Relaxed structures: Hg0.5625Zn0.4375Te/MgS0.1875Se0.8125 on GaSb(001)

Each layer is strained to the substrate's lattice, and an alloy is one quasirandom cell.

Bulk MgS0.1875Se0.8125, strained in its (001) plane (16 Mg, 3 S and 13 Se atoms), relaxed in r2SCAN+rVV10:
32
Lattice="8.6394 0 0 0 8.6394 0 0 0 11.0497" pbc="T T T"
Mg 0.06 0.003 0.748
Mg 0.005 4.318 0.689
Mg 4.316 4.319 0.691
Mg 4.248 0.004 0.776
Se 6.489 0.022 2.079
Se 2.153 4.292 2.103
Se 6.488 4.304 2.108
S 2.141 8.636 2.1
Mg 2.149 6.52 3.408
Mg 2.08 2.078 3.454
Mg 6.528 2.138 3.537
Mg 6.5 6.505 3.461
S 0.014 2.132 4.836
Se 4.282 2.128 4.825
Se 0.025 6.501 4.85
Se 4.305 6.511 4.823
Mg 0.006 4.252 6.141
Mg 0.063 0.061 6.21
Mg 4.306 4.319 6.174
Mg 4.256 0.002 6.275
S 2.145 0.025 7.58
Se 6.497 0.005 7.559
Se 2.147 4.331 7.577
Se 6.488 4.305 7.57
Mg 2.183 2.124 8.916
Mg 2.137 6.563 8.914
Mg 6.499 2.137 8.983
Mg 6.495 6.493 8.966
Se 0.04 2.14 10.357
Se 4.314 2.135 10.364
Se 0.016 6.501 10.369
Se 4.298 6.509 10.355

A superlattice of the two layers (13 Hg, 24 Mg, 5 S, 19 Se, 24 Te and 11 Zn atoms), relaxed in r2SCAN:
96
Lattice="8.6394 0 0 0 8.6394 0 0 0 36.5178" pbc="T T T"
Zn 4.338 4.331 0.824
Hg 8.63 4.275 0.828
Hg 4.35 0.001 0.92
Hg 8.603 0.041 0.86
Te 2.26 4.398 2.44
Te 6.388 4.305 2.508
Te 2.137 8.557 2.619
Te 6.501 0.016 2.713
Zn 6.477 2.228 4.142
Zn 2.158 6.414 4.126
Zn 6.483 6.414 4.108
Hg 2.175 2.222 4.207
Te 8.634 6.349 5.645
Te 4.326 6.357 5.637
Te 4.457 2.253 5.813
Te 8.515 2.26 5.799
Zn 4.355 4.36 7.376
Zn 8.607 4.354 7.385
Hg 4.359 8.562 7.356
Hg 8.586 8.571 7.374
Te 2.168 4.338 8.83
Te 6.475 4.452 8.956
Te 2.168 0.002 9.08
Te 6.457 8.535 9.215
Hg 2.195 2.26 10.738
Hg 6.458 2.259 10.717
Zn 6.465 6.412 10.736
Hg 2.199 6.408 10.769
Te 8.528 6.424 12.335
Te 4.452 6.329 12.435
Te 0 2.185 12.469
Te 4.33 2.289 12.568
Hg 4.362 8.589 14.095
Hg 8.578 8.578 14.134
Zn 4.366 4.351 14.193
Hg 8.571 4.351 14.241
Te 2.266 4.463 15.771
Te 2.161 8.518 15.832
Te 6.356 4.324 15.942
Te 6.46 8.637 15.976
Hg 2.187 2.191 17.399
Zn 6.465 2.161 17.477
Zn 2.182 6.473 17.471
Zn 6.443 6.483 17.486
Te 0.004 6.47 18.96
Te 4.3 6.491 19.043
Te 4.41 2.151 19.111
Te 8.558 2.165 19.054
Mg 8.616 4.344 20.717
Mg 0.059 8.613 20.725
Mg 4.334 4.33 20.766
Mg 4.255 8.633 20.809
S 2.129 0.006 22.107
Se 2.135 4.31 22.123
Se 6.505 8.632 22.119
Se 6.496 4.321 22.186
Mg 2.143 6.545 23.44
Mg 2.084 2.091 23.48
Mg 6.548 2.127 23.57
Mg 6.487 6.505 23.556
Se 4.287 2.13 24.843
S 0.026 2.13 24.868
Se 0.033 6.504 24.899
Se 4.28 6.505 24.875
Mg 0.014 4.247 26.178
Mg 4.302 4.306 26.23
Mg 4.248 0.011 26.305
Mg 0.064 0.068 26.255
S 2.143 0.013 27.603
Se 6.49 0.011 27.592
Se 2.141 4.306 27.618
Se 6.493 4.307 27.606
Mg 2.142 6.548 28.932
Mg 2.149 2.09 28.952
Mg 6.485 2.143 29.03
Mg 6.491 6.495 29.011
Se 0.027 2.118 30.403
Se 4.289 2.13 30.369
Se 0.026 6.519 30.403
Se 4.289 6.51 30.374
Mg 4.292 4.31 31.744
Mg 4.246 0.013 31.834
Mg 0.029 4.318 31.753
Mg 0.069 0 31.886
Se 6.479 4.294 33.11
S 2.182 0.017 33.212
Se 6.453 0.025 33.177
Se 2.162 4.302 33.179
Mg 2.195 6.531 34.498
Mg 6.455 6.461 34.499
Mg 2.12 2.109 34.574
Mg 6.527 2.179 34.599
S 0.007 2.136 35.834
Se 8.638 6.5 35.812
Se 4.334 6.376 35.944
Se 4.32 2.272 35.965
